Relaxed structures: R-3c Ba3W2O9(11-23) on Fd-3m Si(110)

1 cell of Ba3W2O9(11-23) on 6 of Si(110), with [01-1-1] along [1-10]; the film is strained by +4.4% and +0.2% in the plane and −1.7% along its normal. The learned potential PET-MAD placed the film on the substrate, for up to three pairs of terminations. DFT then relaxed up to 6 Å on each side of the interface, with the rest of the substrate held and the rest of the film rigid, and the same atoms of each slab alone.

The interface (36 Ba, 12 H, 108 O, 144 Si and 24 W atoms), relaxed in r2SCAN+rVV10:
324
Lattice="7.6806 0 0 0 16.293 0 0 0 60.48" pbc="T T F"
H 0.008 2.223 7.939
H 3.848 2.223 7.939
H 1.932 4.58 7.939
H 5.772 4.58 7.939
H 0.008 7.654 7.939
H 3.848 7.654 7.939
H 1.932 10.011 7.939
H 5.772 10.011 7.939
H 0.008 13.085 7.939
H 3.848 13.085 7.939
H 1.932 15.443 7.939
H 5.772 15.443 7.939
Si 1.927 0.02 9.154
Si 5.768 0.02 9.154
Si 0.008 1.355 9.155
Si 3.849 1.355 9.155
Si 1.927 5.451 9.154
Si 5.768 5.451 9.154
Si 0.008 6.786 9.155
Si 3.849 6.786 9.155
Si 1.927 10.882 9.154
Si 5.768 10.882 9.154
Si 0.008 12.217 9.155
Si 3.849 12.217 9.155
Si 0.006 2.723 11.055
Si 3.846 2.723 11.055
Si 1.927 4.077 11.053
Si 5.767 4.077 11.053
Si 0.006 8.154 11.055
Si 3.846 8.154 11.055
Si 1.927 9.508 11.053
Si 5.767 9.508 11.053
Si 0.006 13.585 11.055
Si 3.846 13.585 11.055
Si 1.927 14.939 11.053
Si 5.767 14.939 11.053
Si 1.922 0.004 12.969
Si 5.763 0.004 12.969
Si 0.004 1.359 12.967
Si 3.844 1.359 12.967
Si 1.922 5.435 12.969
Si 5.763 5.435 12.969
Si 0.004 6.79 12.967
Si 3.844 6.79 12.967
Si 1.922 10.866 12.969
Si 5.763 10.866 12.969
Si 0.004 12.221 12.967
Si 3.844 12.221 12.967
Si 0 2.716 14.882
Si 3.84 2.716 14.882
Si 1.92 4.073 14.882
Si 5.76 4.073 14.882
Si 0 8.146 14.882
Si 3.84 8.146 14.882
Si 1.92 9.504 14.882
Si 5.76 9.504 14.882
Si 0 13.578 14.882
Si 3.84 13.578 14.882
Si 1.92 14.935 14.882
Si 5.76 14.935 14.882
Si 1.92 0 16.802
Si 5.76 0 16.802
Si 0 1.358 16.802
Si 3.84 1.358 16.802
Si 1.92 5.431 16.802
Si 5.76 5.431 16.802
Si 0 6.789 16.802
Si 3.84 6.789 16.802
Si 1.92 10.862 16.802
Si 5.76 10.862 16.802
Si 0 12.22 16.802
Si 3.84 12.22 16.802
Si 0 2.716 18.722
Si 3.84 2.716 18.722
Si 1.92 4.073 18.722
Si 5.76 4.073 18.722
Si 0 8.146 18.722
Si 3.84 8.146 18.722
Si 1.92 9.504 18.722
Si 5.76 9.504 18.722
Si 0 13.578 18.722
Si 3.84 13.578 18.722
Si 1.92 14.935 18.722
Si 5.76 14.935 18.722
Si 1.92 0 20.642
Si 5.76 0 20.642
Si 0 1.358 20.642
Si 3.84 1.358 20.642
Si 1.92 5.431 20.642
Si 5.76 5.431 20.642
Si 0 6.789 20.642
Si 3.84 6.789 20.642
Si 1.92 10.862 20.642
Si 5.76 10.862 20.642
Si 0 12.22 20.642
Si 3.84 12.22 20.642
Si 0 2.716 22.563
Si 3.84 2.716 22.563
Si 1.92 4.073 22.563
Si 5.76 4.073 22.563
Si 0 8.146 22.563
Si 3.84 8.146 22.563
Si 1.92 9.504 22.563
Si 5.76 9.504 22.563
Si 0 13.578 22.563
Si 3.84 13.578 22.563
Si 1.92 14.935 22.563
Si 5.76 14.935 22.563
Si 1.92 0 24.483
Si 5.76 0 24.483
Si 0 1.358 24.483
Si 3.84 1.358 24.483
Si 1.92 5.431 24.483
Si 5.76 5.431 24.483
Si 0 6.789 24.483
Si 3.84 6.789 24.483
Si 1.92 10.862 24.483
Si 5.76 10.862 24.483
Si 0 12.22 24.483
Si 3.84 12.22 24.483
Si 3.861 2.747 26.38
Si 7.652 2.743 26.404
Si 1.92 4.083 26.439
Si 3.825 8.141 26.427
Si 1.927 9.51 26.411
Si 5.782 9.46 26.382
Si 0.026 13.559 26.401
Si 3.841 13.573 26.421
Si 1.917 14.937 26.37
Si 5.78 14.887 26.372
Si 5.759 4.145 26.453
Si 0.04 8.105 26.454
Si 1.88 0.053 28.221
Si 3.866 1.285 28.205
Si 7.602 1.361 28.311
Si 5.75 5.609 28.349
Si 5.811 10.868 28.258
Si 0.047 12.195 28.31
Si 3.878 12.195 28.342
Si 5.749 16.18 28.32
Si 3.757 6.838 28.403
Si 1.964 10.841 28.358
Si 1.948 5.3 28.466
Si 0.101 6.821 28.462
Si 5.97 9.309 29.925
Si 3.938 2.539 30.138
Si 7.601 2.868 30.136
Si 1.869 15.06 30.103
Si 5.619 4.207 30.19
Si 0.129 13.529 30.226
Si 3.619 13.56 30.244
Si 3.868 8.336 30.263
Si 5.731 14.792 30.29
Si 2.028 3.941 30.442
Si 1.952 9.771 30.447
Si 0.218 8.094 30.465
O 4.45 1.469 31.368
O 7.082 2.101 31.6
O 0.411 12.653 31.628
O 3.247 12.739 31.689
O 5.414 4.904 31.763
O 4.024 7.541 31.772
W 6.169 0.488 31.934
O 7.654 15.892 32.299
W 1.907 11.69 32.743
W 4.718 6.257 33.041
Ba 0.27 4.536 33.07
Ba 5.65 9.824 33.068
Ba 2.783 15.422 33.079
O 1.68 1.705 33.208
O 6.507 7.121 33.164
O 0.535 10.664 33.423
O 5.317 0.093 33.478
O 3.151 10.617 33.485
Ba 4.112 2.914 33.634
O 3.109 5.574 33.552
Ba 1.805 8.22 33.553
Ba 6.856 13.857 33.677
O 1.689 13.045 34
O 5.586 5.216 34.595
O 4.48 7.638 34.604
O 7.008 2.304 34.715
W 0.946 1.487 34.816
O 0.531 16 34.893
O 0.381 6.215 35.223
W 6.442 7.049 35.188
O 5.647 11.696 35.247
O 6.872 8.809 35.296
O 4.43 14.256 35.318
O 2.936 0.9 35.379
O 1.868 3.254 35.355
O 4.439 2.977 36.35
Ba 0.634 11.15 36.251
Ba 5.794 0.237 36.396
Ba 3.34 5.679 36.363
O 1.984 8.459 36.407
W 4.969 12.921 36.411
O 6.908 13.755 36.468
O 0.915 1.439 36.868
W 2.881 2.239 36.878
Ba 7.245 4.079 36.942
O 5.797 6.767 36.88
O 3.393 12.173 36.905
Ba 4.614 9.437 36.974
Ba 2.038 15.031 36.974
O 3.391 0.904 37.986
O 2.187 3.476 38.002
O 5.954 11.946 37.977
O 4.919 14.287 37.993
O 0.899 6.376 38.075
W 1.353 8.129 38.084
O 7.426 8.975 38.086
O 0.793 12.869 38.542
W 6.863 13.713 38.547
O 6.03 2.07 38.626
O 3.304 7.556 38.637
O 7.317 15.465 38.562
O 4.831 4.647 38.652
O 2.262 9.896 38.653
Ba 0.984 1.511 39.706
Ba 6.186 6.861 39.715
O 4.798 9.593 39.664
Ba 3.682 12.357 39.726
O 2.339 15.046 39.749
W 5.348 3.316 39.766
O 7.266 4.155 39.822
O 1.304 8.058 40.156
W 3.223 8.895 40.212
O 6.234 13.455 40.23
O 3.77 2.626 40.318
Ba 2.386 5.353 40.272
Ba 7.594 10.707 40.279
Ba 4.891 16.153 40.258
O 6.305 2.319 41.323
O 5.271 4.66 41.339
O 3.742 7.57 41.332
O 2.538 10.142 41.349
O 1.25 13.042 41.422
W 1.704 14.796 41.431
O 0.097 15.641 41.432
O 1.144 3.243 41.889
W 7.215 4.086 41.894
O 7.668 5.838 41.908
O 2.614 0.269 42
O 6.381 8.736 41.972
O 5.182 11.313 41.999
O 3.655 14.222 41.984
O 5.15 16.259 43.011
Ba 4.033 2.73 43.072
O 2.69 5.419 43.096
Ba 1.335 8.177 43.052
W 5.699 9.982 43.113
Ba 6.537 13.527 43.062
O 7.617 10.822 43.169
O 1.655 14.724 43.502
Ba 0.265 1.08 43.625
O 6.585 3.828 43.577
Ba 5.242 6.526 43.604
Ba 2.737 12.019 43.618
W 3.574 15.561 43.558
O 4.121 9.293 43.665
O 2.89 0.515 44.696
O 6.656 8.985 44.67
O 5.622 11.326 44.686
O 4.094 14.236 44.679
O 1.601 3.415 44.769
W 2.055 5.169 44.778
O 0.448 6.015 44.779
O 1.495 9.909 45.236
W 7.566 10.752 45.241
O 5.533 1.687 45.346
O 4.006 4.595 45.33
O 2.965 6.935 45.347
O 0.339 12.505 45.255
O 6.732 15.402 45.319
O 5.461 6.687 46.36
Ba 4.459 9.344 46.426
O 3.088 12.089 46.45
Ba 1.644 14.778 46.386
W 6.064 0.361 46.453
O 0.323 1.169 46.553
Ba 6.914 3.935 46.578
Ba 3.107 2.337 46.937
O 2.02 5.047 46.851
W 3.927 5.914 46.916
Ba 0.601 7.757 46.903
O 6.949 10.505 46.921
Ba 5.611 13.169 46.987
O 4.5 15.928 47.004
O 4.482 4.587 47.992
O 7.032 15.566 47.982
O 6.022 1.603 48.057
O 3.204 7.131 48.084
O 2.019 10.04 48.117
W 2.538 11.786 48.147
O 0.958 12.688 48.214
O 7.323 5.96 48.491
O 1.855 0.169 48.608
W 0.238 1.008 48.627
O 4.446 11.189 48.622
O 0.706 2.774 48.763
O 3.471 13.547 48.767
O 6.059 8.373 48.869
Ba 7.288 10.481 49.612
Ba 1.984 4.999 49.687
Ba 4.846 15.783 49.664
O 3.622 2.43 49.849
O 5.991 13.142 49.806
W 6.769 6.921 49.981
Ba 3.684 8.869 50.107
O 2.518 11.69 50.222
O 7.295 0.661 50.297
O 0.453 8.059 50.445
W 4.414 12.393 50.39
Ba 1.426 14.334 50.371
O 5.128 6.79 50.755
O 7.48 5.493 51.005
Ba 6.499 3.227 51.101
O 5.058 10.965 51.267
O 2.73 0.23 51.451
W 2.985 1.993 51.459
O 3.86 13.716 51.452
O 1.521 2.983 51.721
O 4.345 2.437 52.506

The strained slab of R-3c Ba3W2O9(11-23) alone (36 Ba, 108 O and 24 W atoms), relaxed in r2SCAN+rVV10:
168
Lattice="7.6806 0 0 0 16.293 0 0 0 35.84" pbc="T T F"
O 4.642 0.152 7.065
O 7.447 15.89 7.887
W 5.982 0.59 8.138
O 6.232 2.358 8.148
O 5.095 5.17 8.115
O 3.903 7.885 8.3
Ba 2.493 15.655 8.518
O 1.486 13.394 8.611
O 3.819 12.067 8.821
O 0.827 10.813 9.144
Ba 7.574 4.553 9.195
W 4.553 6.477 9.195
O 1.649 1.926 9.29
O 6.434 7.193 9.365
Ba 5.294 10.003 9.457
W 2.186 11.95 9.618
O 5.316 0.151 9.739
O 2.98 5.733 9.807
Ba 4.137 3.088 9.93
Ba 6.992 13.893 9.921
Ba 1.687 8.381 9.988
O 2.902 10.513 10.741
O 5.496 5.329 10.82
O 0.573 16.112 10.834
W 1.028 1.59 10.962
O 7.088 2.419 10.972
O 4.514 7.701 10.962
O 1.637 12.909 11.111
O 0.318 6.194 11.369
W 6.415 7.093 11.441
O 2.934 0.985 11.53
O 6.942 8.836 11.468
O 5.739 11.743 11.5
O 1.913 3.315 11.599
O 4.457 14.284 11.587
O 4.454 2.956 12.591
Ba 3.341 5.703 12.617
Ba 5.854 0.251 12.661
O 2.006 8.367 12.664
Ba 0.687 11.116 12.689
W 5.024 12.962 12.665
O 6.931 13.827 12.73
O 0.947 1.42 13.033
Ba 2.047 14.938 13.036
W 2.893 2.219 13.133
O 5.87 6.789 13.14
Ba 7.302 4.109 13.212
Ba 4.511 9.538 13.164
O 3.491 12.196 13.229
O 3.425 0.899 14.245
O 5.987 11.941 14.236
O 2.221 3.471 14.262
O 0.932 6.371 14.335
W 1.386 8.124 14.344
O 7.46 8.97 14.345
O 4.953 14.282 14.252
O 0.826 12.864 14.802
W 6.897 13.707 14.807
O 7.351 15.46 14.821
O 6.063 2.064 14.885
O 4.864 4.642 14.912
O 3.337 7.551 14.897
O 2.296 9.891 14.913
O 4.832 9.588 15.924
Ba 1.017 1.506 15.965
W 5.381 3.311 16.026
Ba 6.219 6.856 15.975
Ba 3.716 12.351 15.985
O 2.372 15.041 16.009
O 7.3 4.15 16.082
O 1.337 8.053 16.415
Ba 2.42 5.348 16.532
W 3.256 8.89 16.471
Ba 7.628 10.702 16.538
O 6.267 13.45 16.49
Ba 4.924 16.148 16.517
O 3.803 2.621 16.578
O 6.338 2.314 17.583
O 5.304 4.655 17.599
O 3.776 7.565 17.592
O 2.572 10.137 17.608
O 1.283 13.037 17.681
W 1.738 14.79 17.691
O 0.13 15.636 17.692
O 1.177 3.237 18.149
W 7.248 4.081 18.154
O 0.021 5.833 18.168
O 6.414 8.73 18.232
O 3.689 14.217 18.243
O 2.647 0.264 18.26
O 5.215 11.308 18.259
Ba 4.067 2.725 19.332
Ba 1.369 8.172 19.312
Ba 6.57 13.522 19.322
O 5.183 16.254 19.27
O 2.723 5.414 19.356
W 5.733 9.977 19.372
O 7.651 10.816 19.428
O 6.618 3.823 19.836
O 1.688 14.719 19.762
W 3.607 15.556 19.818
Ba 0.298 1.075 19.885
Ba 5.275 6.521 19.864
O 4.154 9.287 19.924
Ba 2.771 12.014 19.878
O 6.69 8.98 20.93
O 5.655 11.321 20.946
O 4.127 14.231 20.939
O 2.923 0.51 20.955
O 1.634 3.41 21.028
W 2.089 5.164 21.037
O 0.481 6.01 21.039
O 1.529 9.904 21.495
W 7.599 10.747 21.5
O 0.372 12.5 21.515
O 5.566 1.681 21.605
O 4.04 4.59 21.59
O 2.998 6.93 21.606
O 6.765 15.397 21.579
O 5.494 6.682 22.619
Ba 1.677 14.773 22.646
W 6.097 0.356 22.713
Ba 4.492 9.338 22.686
O 3.121 12.084 22.709
O 0.357 1.164 22.813
Ba 6.947 3.929 22.837
O 2.053 5.042 23.111
Ba 3.14 2.332 23.197
W 3.96 5.909 23.176
Ba 0.634 7.752 23.163
O 6.982 10.5 23.181
Ba 5.644 13.164 23.247
O 4.533 15.923 23.263
O 7.066 15.561 24.242
O 6.055 1.598 24.316
O 4.516 4.582 24.252
O 3.238 7.126 24.344
O 2.052 10.035 24.377
W 2.571 11.781 24.407
O 0.991 12.683 24.474
O 7.356 5.955 24.75
O 1.888 0.164 24.867
W 0.271 1.003 24.886
O 4.479 11.184 24.882
O 0.739 2.769 25.023
O 3.504 13.542 25.026
O 6.092 8.368 25.129
Ba 2.018 4.994 25.947
Ba 7.321 10.476 25.872
Ba 4.879 15.777 25.924
O 3.655 2.425 26.108
O 6.025 13.137 26.066
W 6.803 6.916 26.241
Ba 3.717 8.864 26.366
O 2.552 11.684 26.481
O 7.328 0.656 26.556
W 4.447 12.388 26.649
Ba 1.46 14.329 26.631
O 0.486 8.054 26.705
O 5.162 6.785 27.015
O 7.514 5.488 27.264
Ba 6.533 3.222 27.361
O 5.091 10.96 27.527
O 2.764 0.225 27.711
W 3.018 1.988 27.719
O 3.893 13.71 27.712
O 1.554 2.978 27.98
O 4.378 2.432 28.766
